Relaxed structures: P63/mmc MoSe2(0001) on P-3m1 SnS2(0001)

4 cells of MoSe2(0001) on 3 of SnS2(0001), with [2-1-10] along [1-100]; the film is strained by −4.1% and −4.1% in the plane and +2.5% along its normal. The learned potential PET-MAD placed the film on the substrate, for up to three pairs of terminations. DFT then relaxed up to 6 Å on each side of the interface, with the rest of the substrate held and the rest of the film rigid, and the same atoms of each slab alone.

The interface (16 Mo, 24 S, 32 Se and 12 Sn atoms), relaxed in r2SCAN+rVV10:
84
Lattice="0 6.3461 0 -5.4959 -3.1731 0 0 0 61.44" pbc="T T F"
S -3.662 -2.113 6.936
S -5.494 1.06 6.936
S -1.83 1.06 6.936
Sn -5.494 -3.17 8.4
Sn -3.662 0.003 8.4
Sn -1.83 3.176 8.4
S -1.832 -1.055 9.863
S -3.664 2.118 9.863
S 0 2.118 9.863
S -3.664 -2.115 12.86
S -1.832 1.058 12.86
S 0 4.231 12.86
Sn -3.664 0 14.324
Sn 0 0 14.324
Sn -1.832 3.173 14.324
S -1.832 -1.058 15.788
S -3.664 2.115 15.788
S 0 2.115 15.788
S -3.664 -2.115 18.788
S -1.832 1.058 18.788
S 0 4.231 18.788
Sn -3.664 0 20.252
Sn 0 0 20.252
Sn -1.832 3.173 20.252
S -1.832 -1.058 21.716
S -3.664 2.115 21.716
S 0 2.115 21.716
S -3.674 -2.102 24.687
S -1.842 1.074 24.678
S -0.011 4.242 24.687
Sn -3.673 0.016 26.145
Sn -0.012 0.015 26.142
Sn -1.843 3.184 26.147
S -1.839 -1.035 27.607
S -3.672 2.126 27.612
S -0.016 2.125 27.608
Se -4.675 -0.364 30.977
Se -1.934 1.216 30.97
Se -4.692 2.809 30.975
Se -1.937 4.379 30.979
Mo -3.768 -1.955 32.682
Mo -1.024 -0.375 32.679
Mo -3.768 1.222 32.678
Mo -1.014 2.801 32.679
Se -4.68 -0.366 34.386
Se -1.935 1.216 34.382
Se -4.687 2.805 34.385
Se -1.935 4.385 34.387
Se -3.778 -1.947 37.663
Se -1.03 -0.36 37.663
Se -3.778 1.226 37.663
Se -1.03 2.812 37.663
Mo -4.693 -0.361 39.368
Mo -1.945 1.225 39.368
Mo -4.693 2.812 39.368
Mo -1.945 4.398 39.368
Se -3.777 -1.948 41.074
Se -1.029 -0.361 41.074
Se -3.777 1.225 41.074
Se -1.029 2.812 41.074
Se -4.693 -0.362 44.385
Se -1.945 1.225 44.385
Se -4.693 2.811 44.385
Se -1.945 4.398 44.385
Mo -3.778 -1.948 46.089
Mo -1.03 -0.362 46.089
Mo -3.778 1.225 46.089
Mo -1.03 2.812 46.089
Se -4.692 -0.361 47.794
Se -1.944 1.225 47.794
Se -4.692 2.812 47.794
Se -1.944 4.398 47.794
Se -3.771 -1.946 51.107
Se -1.023 -0.36 51.107
Se -3.771 1.227 51.107
Se -1.023 2.813 51.107
Mo -4.686 -0.36 52.804
Mo -1.938 1.226 52.804
Mo -4.686 2.813 52.804
Mo -1.938 4.399 52.804
Se -3.769 -1.946 54.509
Se -1.021 -0.36 54.509
Se -3.769 1.227 54.509
Se -1.021 2.813 54.509

The strained slab of P63/mmc MoSe2(0001) alone (16 Mo and 32 Se atoms), relaxed in r2SCAN+rVV10:
48
Lattice="0 6.3461 0 -5.4959 -3.1731 0 0 0 38.4" pbc="T T F"
Se -4.691 -0.361 7.422
Se -1.943 1.225 7.422
Se -4.691 2.812 7.422
Se -1.943 4.399 7.422
Mo -3.774 -1.947 9.127
Mo -1.027 -0.361 9.127
Mo -3.774 1.226 9.127
Mo -1.027 2.812 9.127
Se -4.691 -0.361 10.833
Se -1.943 1.226 10.833
Se -4.691 2.812 10.833
Se -1.943 4.399 10.833
Se -3.778 -1.947 14.136
Se -1.03 -0.36 14.136
Se -3.778 1.226 14.136
Se -1.03 2.813 14.136
Mo -4.693 -0.361 15.841
Mo -1.945 1.226 15.841
Mo -4.693 2.812 15.841
Mo -1.945 4.399 15.841
Se -3.777 -1.947 17.547
Se -1.029 -0.361 17.547
Se -3.777 1.226 17.547
Se -1.029 2.812 17.547
Se -4.692 -0.361 20.858
Se -1.944 1.225 20.858
Se -4.692 2.812 20.858
Se -1.944 4.398 20.858
Mo -3.777 -1.948 22.562
Mo -1.03 -0.361 22.562
Mo -3.777 1.225 22.562
Mo -1.03 2.812 22.562
Se -4.692 -0.361 24.266
Se -1.944 1.226 24.266
Se -4.692 2.812 24.266
Se -1.944 4.399 24.266
Se -3.771 -1.946 27.58
Se -1.023 -0.36 27.58
Se -3.771 1.227 27.58
Se -1.023 2.814 27.58
Mo -4.686 -0.36 29.277
Mo -1.938 1.227 29.277
Mo -4.686 2.813 29.277
Mo -1.938 4.4 29.277
Se -3.769 -1.946 30.982
Se -1.021 -0.36 30.982
Se -3.769 1.227 30.982
Se -1.021 2.813 30.982
